Relaxed surfaces of Sc7SSi6 (Pmmn)

Miller indices refer to the conventional cell with roughly a = 3.7 Å, b = 3.9 Å, c = 34.8 Å. A slab's termination, or an adsorbate's site, needn't be the most stable one. Unless it was free, the lattice is the bulk crystal's, which may come from another functional.

A (001) slab (2 S, 14 Sc and 12 Si atoms), relaxed in r2SCAN:
28
Lattice="3.6677 0 0 0 3.9542 0 0 0 47.322" pbc="T T F"
S 0.917 0.989 7.324
Sc 2.751 2.966 7.785
Sc 0.917 0.989 9.925
Si 2.751 2.966 10.457
Si 0.917 2.966 12.081
Sc 2.751 0.989 12.662
Sc 0.917 2.966 14.852
Si 2.751 0.989 15.435
Si 0.917 0.989 17.026
Sc 2.751 2.966 17.612
Sc 0.917 0.989 19.801
Si 2.751 2.966 20.388
Si 0.917 2.966 21.981
Sc 2.751 0.989 22.567
Sc 0.917 2.966 24.755
Si 2.751 0.989 25.341
Si 0.917 0.989 26.934
Sc 2.751 2.966 27.521
Sc 0.917 0.989 29.71
Si 2.751 2.966 30.296
Si 0.917 2.966 31.887
Sc 2.751 0.989 32.47
Sc 0.917 2.966 34.66
Si 2.751 0.989 35.241
Si 0.917 0.989 36.865
Sc 2.751 2.966 37.397
Sc 0.917 0.989 39.537
S 2.751 2.966 39.998

A (113) slab (8 S, 56 Sc and 48 Si atoms), relaxed in r2SCAN:
112
Lattice="5.3933 0 0 2.0894 35.7379 0 0 0 24.6535" pbc="T T F"
Si 5.834 28.902 7.431
Si 1.841 23.703 7.563
Sc 3.098 29.382 7.669
Si 3.281 18.578 7.755
Si 4.728 13.459 7.94
Sc 4.491 24.299 7.854
Sc 5.928 19.181 8.04
Si 0.792 8.331 8.125
S 3.095 31.823 8.14
Sc 1.982 14.059 8.223
Si 2.26 3.188 8.301
Sc 1.739 26.405 8.311
Si 4.457 27.072 8.258
Sc 3.438 8.934 8.408
Si 5.868 21.95 8.443
Sc 5.78 31.565 8.367
Sc 3.164 21.292 8.49
Sc 4.915 3.803 8.597
Si 1.915 16.83 8.634
S 5.785 34.154 8.65
Sc 4.607 16.175 8.68
Si 3.364 11.707 8.815
Sc 0.662 11.051 8.863
Sc 3.067 34.28 8.947
Sc 2.122 5.924 9.048
Si 4.822 6.577 8.993
Sc 3.631 0.873 9.248
Si 0.927 1.395 9.171
Si 3.223 28.272 10.11
Sc 5.91 28.766 10.201
Si 4.66 23.124 10.279
Sc 1.953 23.717 10.364
Si 6.103 18.008 10.47
Sc 3.393 18.604 10.558
Si 2.159 12.886 10.653
Sc 4.841 13.482 10.742
Sc 3.224 30.983 10.733
Si 3.612 7.761 10.837
S 5.934 31.218 10.842
Sc 0.9 8.358 10.927
Sc 4.66 25.838 10.86
Si 5.075 2.653 11.023
Si 1.961 26.394 11.022
Sc 2.367 3.237 11.108
Sc 6.097 20.732 11.052
Sc 2.153 15.613 11.238
Si 3.402 21.289 11.211
S 3.235 33.556 11.333
Sc 5.929 33.802 11.329
Sc 3.603 10.488 11.419
Si 4.85 16.165 11.397
Sc 5.058 5.367 11.606
Si 0.907 11.042 11.579
Sc 1.122 0.322 11.828
Si 2.36 5.919 11.767
Si 3.816 0.773 11.945
Si 6.095 27.681 12.709
Sc 3.396 28.131 12.825
Si 2.158 22.535 12.887
Sc 4.854 23.087 13.048
Si 3.611 17.411 13.074
Sc 6.308 17.966 13.234
Si 5.061 12.288 13.257
Sc 6.072 30.39 13.324
S 3.373 30.636 13.32
Si 1.116 7.165 13.443
Sc 2.366 12.841 13.416
Sc 2.151 25.217 13.545
Si 2.557 2.06 13.631
Sc 3.815 7.722 13.601
Si 4.837 25.801 13.63
Sc 3.619 20.096 13.727
Sc 5.251 2.616 13.794
Si 6.299 20.693 13.816
S 6.067 32.974 13.812
Sc 5.071 14.972 13.911
Sc 3.384 33.208 13.921
Si 2.359 15.568 14.001
Sc 1.126 9.85 14.095
Si 3.808 10.446 14.184
Sc 2.565 4.737 14.29
Si 5.252 5.33 14.374
Si 1.295 0.182 14.543
Sc 6.091 35.426 14.452
Sc 6.281 27.581 15.405
Si 3.591 27.059 15.482
Sc 2.397 22.53 15.606
Si 5.09 21.877 15.66
Sc 3.541 29.912 15.707
Si 1.154 16.747 15.839
Sc 3.857 17.403 15.791
Si 2.603 11.624 16.02
Sc 5.305 12.279 15.973
S 6.216 30.037 16.004
Sc 4.997 24.651 16.057
Si 4.043 6.504 16.21
Sc 1.355 7.162 16.163
Sc 6.474 19.52 16.245
Sc 2.779 2.049 16.342
Sc 6.221 32.626 16.286
Si 5.454 1.382 16.395
Sc 2.536 14.395 16.431
Si 2.258 25.265 16.353
Si 3.726 20.123 16.529
S 3.513 32.368 16.513
Sc 3.984 9.273 16.614
Si 5.183 14.995 16.713
Sc 5.42 4.155 16.799
Si 1.238 9.876 16.898
Sc 3.51 34.81 16.985
Si 2.677 4.751 17.09
Si 6.167 35.29 17.222

A (112) slab (8 S, 56 Sc and 48 Si atoms), relaxed in r2SCAN with the first 42 atoms held:
112
Lattice="5.3933 0 0 -0.4048 35.2284 0 0 0 26.2433" pbc="T T F"
Sc 4.652 26.845 11.099
Si 0.708 19.002 11.248
Si 1.956 27.413 11.187
Sc 3.607 1.815 11.314
Sc 3.405 19.581 11.337
Si 0.911 2.3 11.389
Sc 0.708 21.745 11.672
Si 2.158 13.901 11.82
Si 3.405 22.323 11.761
Sc 4.855 14.48 11.91
Sc 2.158 16.643 12.244
Si 4.855 17.222 12.333
Si 3.607 8.8 12.393
Sc 0.911 9.378 12.482
Sc 3.607 11.542 12.816
Si 0.708 28.823 12.765
Sc 3.405 29.308 12.84
Si 0.911 12.121 12.906
Si 5.057 3.71 12.967
Sc 2.36 4.278 13.055
Sc 0.708 31.604 13.195
S 3.405 31.788 13.223
Si 2.158 23.694 13.333
Sc 5.057 6.447 13.39
Sc 4.855 24.266 13.422
Si 2.36 7.019 13.478
S 0.708 34.153 13.588
Sc 3.405 34.337 13.617
Sc 2.158 26.435 13.757
Si 4.855 27.003 13.844
Si 3.607 18.592 13.906
Sc 1.113 1.405 13.972
Si 3.81 1.889 14.046
Sc 0.911 19.171 13.995
Sc 3.607 21.335 14.329
Si 0.911 21.912 14.418
Si 5.057 13.491 14.478
Sc 2.36 14.069 14.567
Sc 5.057 16.233 14.902
Si 2.36 16.811 14.991
Si 1.113 8.39 15.051
Sc 3.81 8.967 15.14
Si 0.447 29.638 7.429
Sc 3.105 30.137 7.628
Si 1.843 24.458 7.946
S 3.101 32.602 7.943
Sc 4.494 25.077 8.189
Sc 0.387 32.353 8.181
S 0.401 34.945 8.3
Si 4.463 27.869 8.385
Si 3.285 19.357 8.532
Sc 1.743 27.214 8.482
Sc 3.077 35.112 8.604
Sc 0.795 2.165 8.723
Si 3.529 2.701 8.695
Sc 0.539 19.979 8.75
Sc 3.167 22.12 9.049
Si 0.48 22.771 8.956
Si 4.731 14.261 9.104
Sc 1.985 14.881 9.322
Si 1.923 17.673 9.535
Sc 4.611 17.026 9.626
Si 0.785 9.165 9.677
Sc 3.433 9.791 9.895
Si 2.145 4.106 10.144
Si 3.369 12.575 10.103
Si 3.228 29.208 10.138
Sc 0.664 11.929 10.198
Sc 0.519 29.706 10.198
Sc 4.819 4.667 10.422
Sc 3.24 31.95 10.593
Si 4.815 7.472 10.669
Si 4.662 24.084 10.687
Sc 1.955 24.685 10.735
S 0.553 32.189 10.672
Sc 2.111 6.866 10.764
S 3.245 34.53 11.032
Sc 0.536 34.778 11.026
Sc 1.124 11.122 15.5
Sc 0.905 28.897 15.47
Si 2.549 3.276 15.601
Si 3.807 11.73 15.551
Si 3.605 28.392 15.578
Sc 5.267 3.877 15.717
Sc 3.567 31.244 15.653
S 0.853 31.369 15.923
Sc 2.573 6.015 16.05
Sc 2.399 23.889 16.041
Si 5.251 6.634 16.117
Si 5.088 23.246 16.14
Sc 0.866 33.935 16.067
Sc 5.008 26.032 16.34
S 3.548 33.736 16.289
Sc 4.001 0.999 16.603
Sc 3.853 18.79 16.614
Si 2.27 26.666 16.57
Si 1.148 18.142 16.707
Si 1.308 1.457 16.856
Sc 1.081 20.934 16.917
Si 3.727 21.557 17.134
Sc -0.091 13.691 17.186
Si 2.599 13.042 17.283
Sc 2.534 15.836 17.49
Si 5.18 16.456 17.707
Si 4.041 7.928 17.847
Sc 1.354 8.592 17.763
Sc 3.984 10.731 18.049
Si 5.354 2.803 18.318
Sc 2.706 3.529 18.27
Si 1.239 11.354 18.29
Sc 0.026 5.581 18.586
Si 2.668 6.244 18.844

A (112) slab (8 S, 56 Sc and 48 Si atoms), relaxed in r2SCAN with the first 44 atoms held:
112
Lattice="5.3933 0 0 -0.4048 35.2284 0 0 0 25.4705" pbc="T T F"
Sc 1.956 5.099 10.769
Sc 0.304 32.425 10.909
S 3 32.609 10.938
Si 1.753 24.515 11.048
Sc 4.652 7.268 11.104
Sc 4.45 25.087 11.136
Si 1.956 7.84 11.193
S 0.304 34.974 11.303
Sc 3 35.158 11.331
Sc 1.753 27.256 11.471
Si 3.203 19.413 11.62
Si 4.45 27.824 11.559
Sc 0.708 2.226 11.686
Sc 0.506 19.992 11.709
Si 3.405 2.711 11.761
Sc 3.203 22.156 12.044
Si 0.506 22.733 12.133
Si 4.652 14.312 12.193
Sc 1.956 14.89 12.282
Sc 4.652 17.054 12.616
Si 1.956 17.632 12.705
Si 0.708 9.211 12.765
Sc 3.405 9.789 12.854
Si 3.203 29.234 13.137
Sc 0.708 11.952 13.189
Sc 0.506 29.718 13.212
Si 2.158 4.12 13.339
Si 3.405 12.531 13.278
Sc 4.855 4.688 13.427
Sc 3.203 32.014 13.567
S 0.506 32.198 13.595
Si 4.652 24.104 13.705
Sc 2.158 6.857 13.762
Sc 1.956 24.677 13.794
Si 4.855 7.429 13.85
S 3.203 34.564 13.96
Sc 0.506 34.748 13.989
Sc 4.652 26.845 14.129
Si 1.956 27.413 14.216
Sc 3.607 1.815 14.344
Si 0.708 19.002 14.278
Si 0.911 2.3 14.418
Sc 3.405 19.581 14.367
Sc 0.708 21.745 14.701
Si 0.397 9.965 7.397
Sc 3.036 10.633 7.651
Si 2.921 30.041 7.78
Si 3.085 13.401 7.927
Si 1.85 4.86 7.959
Sc 0.332 12.681 7.967
Sc 0.183 30.533 7.974
Sc 4.505 5.492 8.197
S 0.176 33.007 8.242
Si 4.333 24.876 8.33
Si 4.419 8.284 8.39
Sc 1.716 7.63 8.485
Sc 2.86 32.776 8.461
S 3.268 0.144 8.61
Sc 1.588 25.49 8.553
Si 1.548 28.283 8.761
Sc 0.548 0.283 8.873
Si 0.515 3.128 8.949
Si 0.379 19.777 8.905
Sc 4.224 27.625 8.858
Sc 3.217 2.622 9.059
Sc 3.026 20.405 9.123
Si 2.969 23.188 9.333
Si 1.706 14.71 9.378
Sc 0.262 22.54 9.423
Sc 4.394 15.275 9.648
Si 4.405 18.087 9.9
Sc 1.7 17.478 9.991
Si 3.207 9.592 10.125
Sc 0.486 10.207 10.192
Sc 3.182 12.346 10.523
Si 0.315 29.628 10.502
Si 0.505 12.953 10.643
Sc 2.998 30.124 10.555
Si 4.666 4.51 10.693
Si 2.159 13.889 14.827
Si 3.393 22.345 14.776
Sc 4.875 14.496 14.946
Sc 2.178 16.636 15.277
Si 4.851 17.251 15.345
Sc 0.961 9.366 15.483
Si 3.648 8.755 15.57
Sc 3.663 11.566 15.821
Sc 3.394 29.318 15.84
Si 0.702 28.81 15.947
Sc 2.388 4.311 16.043
Sc 0.669 31.658 16.025
Si 5.062 3.655 16.142
Si 0.957 12.131 16.094
Sc 5.025 6.441 16.345
S 3.341 31.796 16.287
Sc 4.89 24.307 16.411
Sc 3.346 34.391 16.437
Si 2.187 23.665 16.513
Si 2.28 7.062 16.568
Sc 2.106 26.45 16.713
S 0.636 34.16 16.659
Sc 1.035 1.404 16.938
Si 4.761 27.083 16.941
Sc 0.953 19.213 16.985
Si 3.689 1.897 17.123
Si 3.642 18.555 17.075
Sc 3.572 21.353 17.275
Si 4.974 13.443 17.543
Sc 2.332 14.16 17.503
Si 0.825 21.973 17.502
Sc 5.024 16.211 17.819
Si 2.271 16.876 18.073

A (111) slab (8 S, 56 Sc and 48 Si atoms), relaxed in r2SCAN:
112
Lattice="5.3933 0 0 2.4942 34.9192 0 0 0 25.12" pbc="T T F"
Si 5.786 20.229 7.413
Si 1.871 5.302 7.631
Sc 3.029 20.913 7.619
Si 3.09 23.683 7.653
Sc 4.515 5.995 7.846
Sc 5.728 22.97 7.76
Si 4.543 8.765 7.875
Sc 1.792 8.054 7.985
Si 5.823 30.229 8.14
Si 1.822 15.221 8.323
Sc 3.087 30.742 8.302
S 3.092 33.221 8.438
Sc 4.469 15.861 8.512
Si 4.406 18.651 8.541
S 3.29 0.672 8.64
Sc 1.704 18.007 8.68
Sc 5.777 32.998 8.704
Si 0.526 3.679 8.76
Sc 0.573 0.833 8.917
Sc 3.229 3.172 8.907
Si 7.104 25.104 8.979
Si 3.158 10.185 9.206
Sc 4.403 25.685 9.211
Si 4.438 28.527 9.213
Sc 5.846 10.778 9.432
Si 5.846 13.611 9.439
Sc 7.114 27.912 9.359
Sc 3.143 13.006 9.584
Si 3.202 20.076 10.183
Sc 5.877 20.688 10.192
Sc 3.187 22.84 10.334
Si 4.675 5.181 10.405
Sc 1.957 5.778 10.414
Si 5.903 23.446 10.411
Sc 4.643 7.933 10.559
Si 1.962 8.539 10.637
Si 3.215 29.987 10.877
Sc 5.903 30.486 10.897
Si 4.65 15.056 11.087
Sc 1.941 15.654 11.091
Sc 3.221 32.76 11.122
S 5.931 33.002 11.203
Sc 3.439 0.7 11.35
Sc 4.645 17.835 11.291
S 0.746 0.466 11.383
Si 1.944 18.404 11.369
Sc 0.726 3.011 11.536
Si 3.414 3.475 11.588
Si 4.644 24.931 11.821
Sc 1.96 25.493 11.815
Si 6.095 10.032 12.044
Sc 3.408 10.598 12.044
Sc 4.658 27.691 11.965
Si 7.347 28.254 12.045
Sc 6.102 12.805 12.194
Si 3.4 13.361 12.271
Si 6.107 19.901 12.849
Sc 3.405 20.457 12.926
Si 2.159 5.009 13.075
Sc 6.099 22.665 13.076
Si 3.412 23.231 13.076
Sc 4.848 5.572 13.155
Sc 2.154 7.77 13.305
Si 4.863 8.331 13.299
Si 6.093 29.787 13.532
Sc 3.387 30.252 13.584
S 3.368 32.797 13.737
Si 2.169 14.858 13.751
Sc 4.862 15.427 13.829
Sc 6.068 32.562 13.77
S 3.576 0.261 13.917
Sc 0.893 0.503 13.998
Sc 2.173 17.608 14.029
Si 4.857 18.207 14.033
Sc 3.604 2.777 14.224
Si 0.899 3.276 14.243
Si 2.152 24.723 14.483
Sc 4.864 25.329 14.561
Si 3.604 9.816 14.709
Sc 2.156 27.484 14.706
Si 4.832 28.082 14.715
Sc 0.927 10.423 14.786
Sc 3.63 12.575 14.928
Si 6.305 13.186 14.937
Sc 6.363 20.257 15.536
Si 3.661 19.651 15.681
Sc 3.661 22.485 15.688
Sc 2.393 5.351 15.761
Si 5.069 4.735 15.907
Sc 5.104 7.578 15.909
Si 6.349 23.077 15.914
Si 2.403 8.159 16.141
Sc 6.278 30.091 16.213
Sc 3.541 32.43 16.203
Sc 3.729 0.264 16.416
Sc 2.409 15.255 16.44
Si 3.588 29.584 16.36
S 6.217 32.59 16.48
Si 5.1 14.612 16.579
Sc 5.038 17.402 16.608
S 1.021 0.041 16.682
Sc 1.027 2.52 16.818
Si 2.291 18.042 16.797
Si 3.684 3.033 16.98
Sc 2.321 25.209 17.135
Si 4.964 24.498 17.245
Sc 4.992 27.267 17.274
Sc 3.779 10.292 17.361
Si 1.023 9.58 17.467
Sc 1.084 12.35 17.501
Si 2.242 27.961 17.489
Si 3.721 13.033 17.707

A (112) slab (8 S, 56 Sc and 48 Si atoms), relaxed in r2SCAN:
112
Lattice="5.3933 0 0 -0.4048 35.2284 0 0 0 25.6752" pbc="T T F"
Si 4.338 24.863 7.528
S 3.332 0.177 7.658
Sc 1.587 25.521 7.792
Sc 0.592 0.563 7.953
Si 0.655 3.22 8.027
Si 0.375 19.807 8.014
Sc 3.306 2.638 8.067
Sc 4.3 27.558 8.111
Si 1.652 28.281 8.051
Sc 3.021 20.42 8.26
Si 1.827 14.738 8.492
Si 2.96 23.195 8.524
Sc 0.256 22.54 8.605
Sc 4.473 15.35 8.738
Si 3.282 9.656 8.972
Si 4.404 18.123 9.003
Sc 1.703 17.48 9.088
Sc 0.535 10.277 9.22
Si 4.65 4.591 9.46
Si 0.464 13.049 9.475
Si 0.307 29.605 9.52
Sc 3.155 12.405 9.561
Sc 1.934 5.144 9.734
Sc 3.012 30.067 9.769
Sc 4.613 7.351 10.05
Si 1.919 7.959 9.952
S 3.06 32.537 10.075
Si 1.753 24.471 10.277
Sc 4.43 25.076 10.338
Sc 0.358 32.322 10.291
S 0.356 34.921 10.318
Sc 3.051 35.197 10.294
Sc 0.732 2.254 10.642
Si 3.439 2.751 10.731
Sc 1.741 27.202 10.659
Si 3.2 19.41 10.761
Sc 0.489 20.004 10.816
Si 4.456 27.785 10.789
Si 4.654 14.335 11.238
Sc 3.195 22.15 11.192
Sc 1.943 14.929 11.293
Si 0.494 22.712 11.32
Si 0.719 9.255 11.718
Sc 4.646 17.076 11.674
Sc 3.401 9.847 11.769
Si 1.949 17.633 11.8
Sc 0.705 11.998 12.151
Si 2.171 4.167 12.255
Sc 4.877 4.746 12.301
Si 3.403 12.555 12.274
Si 3.197 29.19 12.316
Sc 0.505 29.654 12.38
Sc 2.172 6.923 12.63
Sc 3.215 31.951 12.7
Si 4.862 7.469 12.756
S 0.521 32.179 12.781
Si 4.645 24.065 12.919
S 3.188 34.584 12.894
Sc 1.941 24.611 13.046
Sc 0.494 34.811 12.975
Sc 3.608 1.88 13.295
Si 0.916 2.343 13.359
Si 0.71 18.979 13.401
Sc 4.63 26.788 13.374
Si 1.943 27.367 13.42
Sc 3.408 19.535 13.524
Si 2.165 13.9 13.875
Sc 0.712 21.687 13.906
Sc 4.861 14.457 14.001
Si 3.395 22.279 13.958
Si 3.62 8.822 14.355
Sc 2.171 16.605 14.382
Si 4.853 17.199 14.437
Sc 0.919 9.384 14.483
Si 5.051 3.749 14.886
Sc 3.624 11.53 14.859
Si 0.913 12.124 14.914
Si 0.674 28.782 14.944
Sc 2.373 4.332 15.017
Sc 3.381 29.28 15.033
Sc 5.077 6.458 15.337
Si 2.361 7.063 15.398
Sc 0.657 31.565 15.381
S 3.353 31.841 15.357
Sc 3.351 34.44 15.385
Sc 4.894 24.183 15.625
S 0.648 34.225 15.6
Si 2.194 23.574 15.723
Sc 1.102 1.467 15.906
Sc 2.179 26.39 15.941
Sc 0.959 19.129 16.114
Si 3.806 1.929 16.155
Si 3.649 18.485 16.2
Si 4.857 26.943 16.215
Sc 3.578 21.257 16.455
Sc 2.411 14.054 16.587
Si 5.102 13.411 16.673
Si 0.831 21.878 16.703
Sc 5.034 16.184 16.937
Sc 3.858 8.994 17.07
Si 1.154 8.338 17.151
Si 2.287 16.796 17.183
Sc 1.092 11.114 17.415
Si 2.461 3.253 17.625
Sc 5.207 3.976 17.564
Si 3.459 28.314 17.648
Sc 0.807 28.895 17.608
Si 3.739 11.726 17.662
Sc 3.521 30.971 17.722
Sc 2.527 6.013 17.883
S 0.782 31.357 18.017
Si 5.169 6.671 18.147

A (110) slab (8 S, 56 Sc and 48 Si atoms), relaxed in r2SCAN with the first 56 atoms held:
112
Lattice="5.3933 0 0 0 34.8155 0 0 0 24.3117" pbc="T T F"
Si 1.753 5.831 10.139
Sc 4.45 6.405 10.139
Sc 1.753 8.6 10.139
Si 4.45 9.179 10.139
Si 1.753 15.728 10.139
Sc 4.45 16.313 10.139
Sc 1.753 18.502 10.139
Si 4.45 19.088 10.139
Si 1.753 25.636 10.139
Sc 4.45 26.216 10.139
Sc 1.753 28.41 10.139
Si 4.45 28.985 10.139
S 3.203 1.197 11.484
Sc 0.506 1.383 11.484
Sc 3.203 3.706 11.484
Si 0.506 4.197 11.484
Si 3.203 10.774 11.484
Sc 0.506 11.358 11.484
Sc 3.203 13.548 11.484
Si 0.506 14.134 11.484
Si 3.203 20.682 11.484
Sc 0.506 21.267 11.484
Sc 3.203 23.457 11.484
Si 0.506 24.041 11.484
Si 3.203 30.619 11.484
Sc 0.506 31.109 11.484
Sc 3.203 33.433 11.484
S 0.506 33.619 11.484
Si 4.652 5.831 12.828
Sc 1.956 6.405 12.828
Sc 4.652 8.6 12.828
Si 1.956 9.179 12.828
Si 4.652 15.728 12.828
Sc 1.956 16.313 12.828
Sc 4.652 18.502 12.828
Si 1.956 19.088 12.828
Si 4.652 25.636 12.828
Sc 1.956 26.216 12.828
Sc 4.652 28.41 12.828
Si 1.956 28.985 12.828
S 0.708 1.197 14.173
Sc 3.405 1.383 14.173
Sc 0.708 3.706 14.173
Si 3.405 4.197 14.173
Si 0.708 10.774 14.173
Sc 3.405 11.358 14.173
Sc 0.708 13.548 14.173
Si 3.405 14.134 14.173
Si 0.708 20.682 14.173
Sc 3.405 21.267 14.173
Sc 0.708 23.457 14.173
Si 3.405 24.041 14.173
Si 0.708 30.619 14.173
Sc 3.405 31.109 14.173
Sc 0.708 33.433 14.173
S 3.405 33.619 14.173
Si 4.349 5.742 7.395
Si 1.64 9.225 7.4
Si 4.332 15.67 7.402
Si 1.636 19.146 7.402
Si 4.337 25.591 7.4
Si 1.652 29.074 7.395
Sc 1.603 6.453 7.546
Sc 4.282 8.523 7.544
Sc 1.579 16.373 7.541
Sc 4.276 18.443 7.541
Sc 1.586 26.292 7.544
Sc 4.299 28.363 7.546
Si 3.003 4.199 8.644
Si 0.263 10.738 8.639
Si 2.956 14.161 8.64
Si 0.26 20.655 8.64
Si 2.959 24.078 8.639
Si 0.306 30.617 8.644
S 0.361 1.199 8.756
Sc 0.31 3.707 8.822
Sc 2.95 11.343 8.818
Sc 0.251 13.561 8.822
Sc 2.948 21.255 8.822
Sc 0.253 23.472 8.818
Sc 3.007 31.108 8.822
S 3.058 33.616 8.756
Sc 3.04 1.362 9.001
Sc 0.344 33.454 9.001
Sc 4.892 6.394 15.486
Sc 2.203 8.611 15.488
Sc 4.906 16.298 15.49
Sc 2.209 18.517 15.49
Sc 4.899 26.205 15.488
Sc 2.195 28.422 15.486
Si 2.173 5.794 15.677
Si 4.893 9.205 15.673
Si 2.202 15.698 15.671
Si 4.898 19.117 15.671
Si 2.196 25.611 15.673
Si 4.87 29.021 15.677
Sc 0.85 1.399 16.647
Sc 3.547 33.416 16.647
Sc 3.529 3.676 16.799
Sc 0.878 11.42 16.769
Sc 3.579 13.486 16.77
Sc 0.882 21.33 16.77
Sc 3.575 23.396 16.769
Sc 0.832 31.139 16.799
S 3.527 1.192 16.9
Si 0.792 4.195 16.906
Si 3.519 10.714 16.911
Si 0.824 14.191 16.911
Si 3.521 20.624 16.911
Si 0.822 24.101 16.911
Si 3.489 30.62 16.906
S 0.83 33.623 16.9

A (110) slab (8 S, 56 Sc and 48 Si atoms), relaxed in r2SCAN with the first 56 atoms held:
112
Lattice="5.3933 0 0 0 34.8155 0 0 0 27.0007" pbc="T T F"
Si 4.652 5.831 11.484
Sc 1.956 6.405 11.484
Sc 4.652 8.6 11.484
Si 1.956 9.179 11.484
Si 4.652 15.728 11.484
Sc 1.956 16.313 11.484
Sc 4.652 18.502 11.484
Si 1.956 19.088 11.484
Si 4.652 25.636 11.484
Sc 1.956 26.216 11.484
Sc 4.652 28.41 11.484
Si 1.956 28.985 11.484
S 0.708 1.197 12.828
Sc 3.405 1.383 12.828
Sc 0.708 3.706 12.828
Si 3.405 4.197 12.828
Si 0.708 10.774 12.828
Sc 3.405 11.358 12.828
Sc 0.708 13.548 12.828
Si 3.405 14.134 12.828
Si 0.708 20.682 12.828
Sc 3.405 21.267 12.828
Sc 0.708 23.457 12.828
Si 3.405 24.041 12.828
Si 0.708 30.619 12.828
Sc 3.405 31.109 12.828
Sc 0.708 33.433 12.828
S 3.405 33.619 12.828
Si 2.158 5.831 14.173
Sc 4.855 6.405 14.173
Sc 2.158 8.6 14.173
Si 4.855 9.179 14.173
Si 2.158 15.728 14.173
Sc 4.855 16.313 14.173
Sc 2.158 18.502 14.173
Si 4.855 19.088 14.173
Si 2.158 25.636 14.173
Sc 4.855 26.216 14.173
Sc 2.158 28.41 14.173
Si 4.855 28.985 14.173
S 3.607 1.197 15.517
Sc 0.911 1.383 15.517
Sc 3.607 3.706 15.517
Si 0.911 4.197 15.517
Si 3.607 10.774 15.517
Sc 0.911 11.358 15.517
Sc 3.607 13.548 15.517
Si 0.911 14.134 15.517
Si 3.607 20.682 15.517
Sc 0.911 21.267 15.517
Sc 3.607 23.457 15.517
Si 0.911 24.041 15.517
Si 3.607 30.619 15.517
Sc 0.911 31.109 15.517
Sc 3.607 33.433 15.517
S 0.911 33.619 15.517
Si 3.151 4.202 7.428
Si 0.454 30.613 7.428
S 0.416 1.186 7.481
S 3.113 33.63 7.481
Sc 0.416 3.674 7.553
Sc 3.113 31.141 7.553
Sc 3.095 1.403 7.754
Sc 0.398 33.412 7.754
Si 1.772 5.808 8.642
Si 4.469 29.008 8.642
Si 4.546 9.248 8.745
Si 1.849 25.568 8.745
Sc 4.446 6.442 8.84
Sc 1.749 28.374 8.84
Sc 1.804 8.6 8.869
Sc 4.5 26.215 8.869
Si 3.18 10.764 9.992
Si 0.484 24.052 9.992
Si 0.591 14.227 10.112
Si 3.288 20.589 10.112
S 3.259 1.183 10.245
Sc 0.551 1.434 10.19
Sc 3.22 3.715 10.151
Si 0.536 4.219 10.173
Sc 0.475 11.394 10.184
Sc 3.255 13.561 10.214
Sc 0.558 21.255 10.214
Sc 3.171 23.421 10.184
Si 3.232 30.597 10.173
Sc 0.523 31.101 10.151
Sc 3.247 33.381 10.19
S 0.562 33.632 10.245
Sc 2.318 6.399 16.782
Sc 5.097 8.565 16.814
Si 5.052 15.703 16.838
Si 2.355 19.112 16.838
Sc 2.4 26.25 16.814
Sc 5.015 28.416 16.782
Si 4.989 5.725 16.9
Sc 2.377 16.326 16.867
Sc 5.073 18.49 16.867
Si 2.292 29.09 16.9
Si 2.394 9.187 17.016
Si 5.09 25.629 17.016
Sc 3.776 11.358 18.132
Sc 1.08 23.458 18.132
Sc 1.154 13.517 18.165
Sc 3.851 21.298 18.165
Si 1.03 10.705 18.255
Si 3.727 24.111 18.255
Si 3.842 14.157 18.354
Si 1.145 20.658 18.354
Sc 5.222 16.369 19.44
Sc 2.526 18.447 19.44
Si 2.47 15.67 19.592
Si 5.167 19.145 19.592

A (100) slab (6 S, 42 Sc and 36 Si atoms), relaxed in r2SCAN:
84
Lattice="3.9542 0 0 0 34.8155 0 0 0 24.0693" pbc="T T F"
Si 2.966 5.636 7.317
Si 0.989 10.601 7.329
Si 2.966 15.546 7.325
Si 0.989 20.494 7.318
Si 2.966 25.45 7.312
Sc 0.989 3.71 7.421
Sc 2.966 8.628 7.448
Sc 0.989 23.47 7.44
Si 0.989 30.461 7.367
S 0.989 1.138 7.451
Sc 0.989 13.571 7.457
Sc 2.966 18.518 7.451
Sc 2.966 28.436 7.452
Sc 0.989 33.412 7.854
Sc 2.966 1.355 9.209
Si 2.966 4.198 9.22
Sc 0.989 6.391 9.199
Si 0.989 9.206 9.24
Sc 2.966 11.344 9.23
Si 2.966 14.164 9.244
Sc 0.989 16.294 9.229
Si 0.989 19.114 9.237
Sc 2.966 21.245 9.221
Si 2.966 24.065 9.228
Sc 0.989 26.194 9.21
Si 0.989 28.977 9.247
Sc 2.966 31.044 9.273
S 2.966 33.574 9.39
S 0.989 1.203 11.082
Sc 0.989 3.71 11.086
Si 2.966 5.828 11.089
Sc 2.966 8.6 11.117
Si 0.989 10.786 11.124
Sc 0.989 13.547 11.115
Si 2.966 15.736 11.122
Sc 2.966 18.498 11.109
Si 0.989 20.685 11.115
Sc 0.989 23.447 11.103
Si 2.966 25.63 11.109
Sc 2.966 28.381 11.142
Si 0.989 30.584 11.155
Sc 0.989 33.418 11.157
Sc 2.966 1.398 12.912
Si 2.966 4.232 12.914
Sc 0.989 6.435 12.927
Si 0.989 19.08 12.948
Si 2.966 24.03 12.945
Si 0.989 9.185 12.96
Sc 2.966 11.368 12.966
Si 2.966 14.131 12.954
Sc 0.989 16.317 12.96
Sc 2.966 21.269 12.954
Sc 0.989 26.215 12.952
Si 0.989 28.988 12.98
Sc 2.966 31.106 12.984
S 2.966 33.612 12.988
S 0.989 1.242 14.679
Sc 0.989 3.772 14.797
Si 2.966 5.839 14.823
Si 0.989 10.751 14.841
Sc 0.989 13.57 14.849
Si 2.966 15.701 14.832
Sc 2.966 18.522 14.84
Si 0.989 20.651 14.826
Sc 0.989 23.471 14.839
Si 2.966 25.61 14.829
Si 0.989 30.618 14.849
Sc 2.966 8.621 14.859
Sc 2.966 28.424 14.87
Sc 0.989 33.46 14.86
Sc 2.966 1.404 16.215
Sc 0.989 6.38 16.617
Sc 2.966 11.346 16.629
Sc 0.989 16.297 16.618
Sc 2.966 21.245 16.612
Sc 0.989 26.187 16.622
Sc 2.966 31.106 16.648
S 2.966 33.677 16.619
Si 2.966 4.354 16.702
Si 0.989 19.27 16.744
Si 2.966 24.214 16.741
Si 0.989 9.366 16.757
Si 2.966 14.322 16.752
Si 0.989 29.179 16.752
